Relaxed surfaces of Hf21C14Ge2Sb12Tl (R-3)

Miller indices refer to the conventional cell with roughly a = 8.8 Å, c = 46.1 Å. A slab's termination, or an adsorbate's site, needn't be the most stable one. Unless it was free, the lattice is the bulk crystal's, which may come from another functional.

A (0001) slab (28 C, 4 Ge, 42 Hf, 24 Sb and 2 Tl atoms), relaxed in RPBE:
100
Lattice="8.8451 0 0 0 15.3202 0 0 0 31.0157" pbc="T T F"
Tl 8.843 15.314 7.954
Sb 2.021 0.436 10.541
Sb 7.481 1.542 10.544
Sb 1.322 3.641 10.508
Sb 6.868 4.74 10.5
Sb 3.783 5.78 10.493
Sb 0.631 7.019 10.502
Sb 6.373 8.045 10.492
Sb 3.1 9.145 10.491
Sb 5.738 11.229 10.495
Sb 2.478 12.347 10.504
Sb 8.204 13.354 10.543
Sb 5.071 14.638 10.501
Ge 4.43 2.571 10.553
Ge 8.842 10.193 10.559
Hf 0 0.001 12.918
Hf 5.673 1.106 12.949
Hf 8.211 3.295 12.937
Hf 1.895 5.473 12.938
Hf 7.582 6.569 12.94
Hf 4.42 7.659 12.928
Hf 6.962 9.842 12.949
Hf 3.787 10.938 12.934
Hf 0.63 12.017 12.949
Hf 6.312 13.123 12.933
Hf 3.164 14.222 12.931
Hf 2.543 2.201 12.951
Hf 5.044 4.368 12.951
Hf 1.255 8.766 12.951
C 3.788 0.725 14.126
C 0.634 1.824 14.109
C 6.322 2.921 14.127
C 3.154 4.019 14.134
C 0 5.11 14.122
C 5.683 6.2 14.119
C 2.527 7.3 14.12
C 8.214 8.384 14.133
C 5.057 9.48 14.117
C 1.901 10.579 14.132
C 7.578 11.673 14.125
C 4.422 12.764 14.115
C 1.261 13.86 14.107
C 6.951 14.957 14.107
Hf 1.893 0.362 15.502
Hf 7.586 1.456 15.503
Hf 4.423 2.553 15.508
Hf 1.259 3.65 15.513
Hf 6.953 4.744 15.514
Hf 3.79 5.841 15.51
Hf 0.632 6.927 15.515
Hf 6.314 8.022 15.509
Hf 3.162 9.118 15.509
Hf 0 10.213 15.508
Hf 5.683 11.308 15.507
Hf 2.531 12.405 15.506
Hf 8.213 13.5 15.501
Hf 5.055 14.586 15.506
C 5.691 1.087 16.882
C 2.523 2.186 16.889
C 8.211 3.283 16.906
C 5.057 4.382 16.89
C 1.894 5.47 16.909
C 7.584 6.567 16.909
C 4.423 7.663 16.901
C 1.267 8.754 16.891
C 6.944 9.848 16.884
C 3.789 10.947 16.899
C 0.631 12.043 16.882
C 6.318 13.127 16.896
C 3.162 14.227 16.897
C 0 15.317 16.893
Hf 3.801 0.738 18.064
Hf 0.634 1.812 18.079
Hf 6.302 2.906 18.065
Hf 3.172 4.001 18.067
Hf 0 5.105 18.098
Hf 5.681 6.204 18.085
Hf 2.533 7.304 18.083
Hf 8.215 8.41 18.066
Hf 5.058 9.489 18.081
Hf 1.883 10.585 18.067
Hf 7.59 11.661 18.064
Hf 4.425 12.768 18.088
Hf 1.263 13.857 18.076
Hf 6.95 14.954 18.078
Sb 1.977 0.366 20.516
Sb 7.523 1.465 20.507
Ge 4.415 2.535 20.462
Sb 1.364 3.565 20.472
Sb 6.824 4.671 20.475
Sb 3.774 5.789 20.514
Sb 0.641 7.073 20.473
Sb 6.367 8.08 20.512
Sb 3.107 9.198 20.521
Ge 0.003 10.234 20.457
Sb 5.745 11.282 20.525
Sb 2.472 12.382 20.524
Sb 8.214 13.408 20.513
Sb 5.062 14.647 20.523
Tl 0.002 5.113 23.062

A (0001) slab with H added as an adsorbate (28 C, 4 Ge, 1 H, 42 Hf, 24 Sb and 2 Tl atoms), relaxed in RPBE with the first 57 atoms held:
101
Lattice="8.8451 0 0 0 15.3202 0 0 0 31.0157" pbc="T T F"
Tl 8.843 15.314 6.704
Sb 6.868 4.74 9.25
Sb 3.783 5.78 9.243
Sb 6.373 8.045 9.242
Sb 3.1 9.145 9.241
Sb 5.738 11.229 9.245
Sb 2.021 0.436 9.291
Sb 7.481 1.542 9.294
Ge 4.43 2.571 9.303
Sb 1.322 3.641 9.258
Sb 0.631 7.019 9.252
Ge 8.842 10.193 9.309
Sb 2.478 12.347 9.254
Sb 8.204 13.354 9.293
Sb 5.071 14.638 9.251
Hf 0 0.001 11.668
Hf 5.673 1.106 11.699
Hf 2.543 2.201 11.701
Hf 8.211 3.295 11.687
Hf 5.044 4.368 11.701
Hf 1.895 5.473 11.688
Hf 7.582 6.569 11.69
Hf 4.42 7.659 11.678
Hf 1.255 8.766 11.701
Hf 6.962 9.842 11.699
Hf 3.787 10.938 11.684
Hf 0.63 12.017 11.699
Hf 6.312 13.123 11.683
Hf 3.164 14.222 11.681
C 3.788 0.725 12.876
C 0.634 1.824 12.859
C 6.322 2.921 12.877
C 3.154 4.019 12.884
C 0 5.11 12.872
C 5.683 6.2 12.869
C 2.527 7.3 12.87
C 8.214 8.384 12.883
C 5.057 9.48 12.867
C 1.901 10.579 12.882
C 7.578 11.673 12.875
C 4.422 12.764 12.865
C 1.261 13.86 12.857
C 6.951 14.957 12.857
Hf 1.893 0.362 14.252
Hf 7.586 1.456 14.253
Hf 4.423 2.553 14.258
Hf 1.259 3.65 14.263
Hf 6.953 4.744 14.264
Hf 3.79 5.841 14.26
Hf 0.632 6.927 14.265
Hf 6.314 8.022 14.259
Hf 3.162 9.118 14.259
Hf 0 10.213 14.258
Hf 5.683 11.308 14.257
Hf 2.531 12.405 14.256
Hf 8.213 13.5 14.251
Hf 5.055 14.586 14.256
C 0 -0.001 15.641
C 5.69 1.088 15.632
C 2.523 2.186 15.638
C 5.058 4.38 15.639
C 4.424 7.66 15.647
C 6.947 9.849 15.645
C 3.794 10.949 15.644
C 0.63 12.043 15.644
C 6.314 13.133 15.641
C 3.162 14.23 15.645
C 8.211 3.28 15.656
C 1.896 5.467 15.657
C 7.582 6.56 15.657
C 1.264 8.754 15.654
Hf 3.802 0.742 16.815
Hf 0.634 1.815 16.83
Hf 6.304 2.905 16.818
Hf 3.175 4.001 16.818
Hf 0.002 5.104 16.847
Hf 5.681 6.201 16.836
Hf 2.539 7.296 16.832
Hf 8.205 8.388 16.828
Hf 5.047 9.486 16.83
Hf 1.906 10.592 16.82
Hf 7.57 11.684 16.822
Hf 4.425 12.772 16.841
Hf 1.267 13.869 16.824
Hf 6.95 14.954 16.831
Ge 0.011 10.257 18.918
Ge 4.42 2.533 19.215
Sb 1.368 3.563 19.219
Sb 6.843 4.656 19.222
Sb 0.656 7.017 19.208
Sb 8.215 13.447 19.246
Sb 1.982 0.378 19.267
Sb 7.52 1.443 19.251
Sb 3.803 5.752 19.266
Sb 6.316 8.052 19.25
Sb 3.116 9.175 19.255
Sb 5.718 11.29 19.26
Sb 2.51 12.408 19.261
Sb 5.038 14.666 19.271
H 0.002 10.238 20.463
Tl 0.001 5.081 21.82

A (0001) slab with H added as an adsorbate (28 C, 4 Ge, 1 H, 42 Hf, 24 Sb and 2 Tl atoms), relaxed in RPBE with the first 57 atoms held:
101
Lattice="8.8451 0 0 0 15.3202 0 0 0 31.0157" pbc="T T F"
Tl 8.843 15.314 6.704
Sb 6.868 4.74 9.25
Sb 3.783 5.78 9.243
Sb 6.373 8.045 9.242
Sb 3.1 9.145 9.241
Sb 5.738 11.229 9.245
Sb 2.021 0.436 9.291
Sb 7.481 1.542 9.294
Ge 4.43 2.571 9.303
Sb 1.322 3.641 9.258
Sb 0.631 7.019 9.252
Ge 8.842 10.193 9.309
Sb 2.478 12.347 9.254
Sb 8.204 13.354 9.293
Sb 5.071 14.638 9.251
Hf 0 0.001 11.668
Hf 5.673 1.106 11.699
Hf 2.543 2.201 11.701
Hf 8.211 3.295 11.687
Hf 5.044 4.368 11.701
Hf 1.895 5.473 11.688
Hf 7.582 6.569 11.69
Hf 4.42 7.659 11.678
Hf 1.255 8.766 11.701
Hf 6.962 9.842 11.699
Hf 3.787 10.938 11.684
Hf 0.63 12.017 11.699
Hf 6.312 13.123 11.683
Hf 3.164 14.222 11.681
C 3.788 0.725 12.876
C 0.634 1.824 12.859
C 6.322 2.921 12.877
C 3.154 4.019 12.884
C 0 5.11 12.872
C 5.683 6.2 12.869
C 2.527 7.3 12.87
C 8.214 8.384 12.883
C 5.057 9.48 12.867
C 1.901 10.579 12.882
C 7.578 11.673 12.875
C 4.422 12.764 12.865
C 1.261 13.86 12.857
C 6.951 14.957 12.857
Hf 1.893 0.362 14.252
Hf 7.586 1.456 14.253
Hf 4.423 2.553 14.258
Hf 1.259 3.65 14.263
Hf 6.953 4.744 14.264
Hf 3.79 5.841 14.26
Hf 0.632 6.927 14.265
Hf 6.314 8.022 14.259
Hf 3.162 9.118 14.259
Hf 0 10.213 14.258
Hf 5.683 11.308 14.257
Hf 2.531 12.405 14.256
Hf 8.213 13.5 14.251
Hf 5.055 14.586 14.256
C 5.68 1.087 15.648
C 5.059 4.387 15.634
C 4.423 7.662 15.648
C 1.265 8.755 15.639
C 6.943 9.846 15.633
C 3.786 10.943 15.649
C 0.63 12.039 15.629
C 6.322 13.126 15.646
C 0 15.316 15.641
C 2.528 2.179 15.652
C 8.211 3.287 15.656
C 1.899 5.476 15.655
C 7.588 6.567 15.658
C 3.164 14.232 15.652
Hf 0.625 1.817 16.83
Hf 6.303 2.918 16.817
Hf 3.174 4.009 16.813
Hf 0.012 5.11 16.845
Hf 5.684 6.207 16.832
Hf 2.535 7.311 16.828
Hf 8.213 8.41 16.818
Hf 5.057 9.487 16.833
Hf 1.881 10.588 16.818
Hf 7.593 11.657 16.813
Hf 4.427 12.765 16.832
Hf 1.264 13.852 16.82
Hf 6.953 14.952 16.827
Hf 3.798 0.739 16.881
H 3.785 0.978 18.905
Ge 4.458 2.693 19.219
Sb 1.43 3.528 19.212
Sb 6.922 4.735 19.212
Sb 3.766 5.825 19.246
Sb 0.653 7.102 19.233
Ge 8.835 10.218 19.209
Sb 1.648 0.25 19.286
Sb 7.419 1.495 19.255
Sb 6.355 8.037 19.258
Sb 3.066 9.201 19.277
Sb 5.742 11.215 19.272
Sb 2.537 12.395 19.258
Sb 8.247 13.331 19.276
Sb 5.224 14.418 19.291
Tl 0.101 5.084 21.814

A (0001) slab with OH added as an adsorbate (28 C, 4 Ge, 1 H, 42 Hf, 1 O, 24 Sb and 2 Tl atoms), relaxed in RPBE with the first 57 atoms held:
102
Lattice="8.8451 0 0 0 15.3202 0 0 0 31.0157" pbc="T T F"
Tl 8.843 15.314 6.704
Sb 6.868 4.74 9.25
Sb 3.783 5.78 9.243
Sb 6.373 8.045 9.242
Sb 3.1 9.145 9.241
Sb 5.738 11.229 9.245
Sb 2.021 0.436 9.291
Sb 7.481 1.542 9.294
Ge 4.43 2.571 9.303
Sb 1.322 3.641 9.258
Sb 0.631 7.019 9.252
Ge 8.842 10.193 9.309
Sb 2.478 12.347 9.254
Sb 8.204 13.354 9.293
Sb 5.071 14.638 9.251
Hf 0 0.001 11.668
Hf 5.673 1.106 11.699
Hf 2.543 2.201 11.701
Hf 8.211 3.295 11.687
Hf 5.044 4.368 11.701
Hf 1.895 5.473 11.688
Hf 7.582 6.569 11.69
Hf 4.42 7.659 11.678
Hf 1.255 8.766 11.701
Hf 6.962 9.842 11.699
Hf 3.787 10.938 11.684
Hf 0.63 12.017 11.699
Hf 6.312 13.123 11.683
Hf 3.164 14.222 11.681
C 3.788 0.725 12.876
C 0.634 1.824 12.859
C 6.322 2.921 12.877
C 3.154 4.019 12.884
C 0 5.11 12.872
C 5.683 6.2 12.869
C 2.527 7.3 12.87
C 8.214 8.384 12.883
C 5.057 9.48 12.867
C 1.901 10.579 12.882
C 7.578 11.673 12.875
C 4.422 12.764 12.865
C 1.261 13.86 12.857
C 6.951 14.957 12.857
Hf 1.893 0.362 14.252
Hf 7.586 1.456 14.253
Hf 4.423 2.553 14.258
Hf 1.259 3.65 14.263
Hf 6.953 4.744 14.264
Hf 3.79 5.841 14.26
Hf 0.632 6.927 14.265
Hf 6.314 8.022 14.259
Hf 3.162 9.118 14.259
Hf 0 10.213 14.258
Hf 5.683 11.308 14.257
Hf 2.531 12.405 14.256
Hf 8.213 13.5 14.251
Hf 5.055 14.586 14.256
C 0.001 -0.001 15.643
C 5.69 1.089 15.63
C 2.522 2.187 15.637
C 5.058 4.379 15.638
C 4.424 7.66 15.644
C 6.949 9.85 15.647
C 3.792 10.948 15.643
C 0.63 12.041 15.647
C 6.315 13.135 15.639
C 3.162 14.231 15.643
C 8.211 3.281 15.656
C 1.895 5.468 15.657
C 7.583 6.562 15.654
C 1.265 8.755 15.656
Hf 3.802 0.743 16.815
Hf 0.634 1.818 16.831
Hf 6.303 2.905 16.817
Hf 3.175 4.001 16.818
Hf 0.002 5.107 16.848
Hf 5.681 6.202 16.832
Hf 2.539 7.298 16.83
Hf 8.205 8.384 16.835
Hf 5.05 9.484 16.828
Hf 1.912 10.591 16.824
Hf 7.564 11.689 16.825
Hf 4.424 12.772 16.839
Hf 1.269 13.868 16.823
Hf 6.951 14.956 16.831
Ge 8.81 10.273 18.926
Ge 4.416 2.534 19.217
Sb 1.365 3.569 19.224
Sb 6.834 4.655 19.223
Sb 0.663 7.012 19.209
Sb 6.326 8.025 19.248
Sb 8.225 13.467 19.235
Sb 1.986 0.388 19.264
Sb 7.515 1.452 19.257
Sb 3.794 5.753 19.264
Sb 3.129 9.165 19.258
Sb 5.674 11.284 19.251
Sb 2.513 12.405 19.258
Sb 5.044 14.668 19.27
O 8.827 10.116 20.751
H 8.729 11.006 21.135
Tl 0 5.121 21.827

A (0001) slab with OH added as an adsorbate (28 C, 4 Ge, 1 H, 42 Hf, 1 O, 24 Sb and 2 Tl atoms), relaxed in RPBE with the first 57 atoms held:
102
Lattice="8.8451 0 0 0 15.3202 0 0 0 31.0157" pbc="T T F"
Tl 8.843 15.314 6.704
Sb 6.868 4.74 9.25
Sb 3.783 5.78 9.243
Sb 6.373 8.045 9.242
Sb 3.1 9.145 9.241
Sb 5.738 11.229 9.245
Sb 2.021 0.436 9.291
Sb 7.481 1.542 9.294
Ge 4.43 2.571 9.303
Sb 1.322 3.641 9.258
Sb 0.631 7.019 9.252
Ge 8.842 10.193 9.309
Sb 2.478 12.347 9.254
Sb 8.204 13.354 9.293
Sb 5.071 14.638 9.251
Hf 0 0.001 11.668
Hf 5.673 1.106 11.699
Hf 2.543 2.201 11.701
Hf 8.211 3.295 11.687
Hf 5.044 4.368 11.701
Hf 1.895 5.473 11.688
Hf 7.582 6.569 11.69
Hf 4.42 7.659 11.678
Hf 1.255 8.766 11.701
Hf 6.962 9.842 11.699
Hf 3.787 10.938 11.684
Hf 0.63 12.017 11.699
Hf 6.312 13.123 11.683
Hf 3.164 14.222 11.681
C 3.788 0.725 12.876
C 0.634 1.824 12.859
C 6.322 2.921 12.877
C 3.154 4.019 12.884
C 0 5.11 12.872
C 5.683 6.2 12.869
C 2.527 7.3 12.87
C 8.214 8.384 12.883
C 5.057 9.48 12.867
C 1.901 10.579 12.882
C 7.578 11.673 12.875
C 4.422 12.764 12.865
C 1.261 13.86 12.857
C 6.951 14.957 12.857
Hf 1.893 0.362 14.252
Hf 7.586 1.456 14.253
Hf 4.423 2.553 14.258
Hf 1.259 3.65 14.263
Hf 6.953 4.744 14.264
Hf 3.79 5.841 14.26
Hf 0.632 6.927 14.265
Hf 6.314 8.022 14.259
Hf 3.162 9.118 14.259
Hf 0 10.213 14.258
Hf 5.683 11.308 14.257
Hf 2.531 12.405 14.256
Hf 8.213 13.5 14.251
Hf 5.055 14.586 14.256
C 0.002 0.001 15.647
C 5.689 1.088 15.643
C 2.524 2.177 15.65
C 8.229 3.289 15.646
C 5.051 4.377 15.637
C 4.418 7.672 15.637
C 1.257 8.759 15.646
C 6.946 9.847 15.636
C 3.786 10.949 15.65
C 0.636 12.039 15.633
C 3.158 14.219 15.64
C 1.894 5.462 15.661
C 7.595 6.572 15.652
C 6.316 13.127 15.651
Hf 3.785 0.719 16.813
Hf 0.634 1.813 16.844
Hf 6.342 2.922 16.809
Hf 3.175 4.026 16.843
Hf 8.843 5.12 16.842
Hf 5.647 6.21 16.824
Hf 2.547 7.288 16.842
Hf 8.212 8.415 16.825
Hf 5.06 9.496 16.828
Hf 1.888 10.572 16.82
Hf 7.593 11.663 16.815
Hf 4.42 12.773 16.842
Hf 1.258 13.855 16.825
Hf 6.958 14.945 16.824
O 3.777 5.833 17.994
Ge 4.622 2.367 18.963
H 3.79 5.67 18.977
Sb 6.762 4.827 19.209
Sb 0.642 7.085 19.235
Ge 0.035 10.239 19.222
Sb 1.92 0.341 19.254
Sb 7.439 1.463 19.283
Sb 1.219 3.599 19.286
Sb 6.279 8.029 19.267
Sb 3.192 9.091 19.274
Sb 5.728 11.28 19.265
Sb 2.412 12.333 19.286
Sb 8.229 13.368 19.269
Sb 5.079 14.623 19.29
Sb 3.654 3.903 20.83
Tl 8.658 5.208 21.836
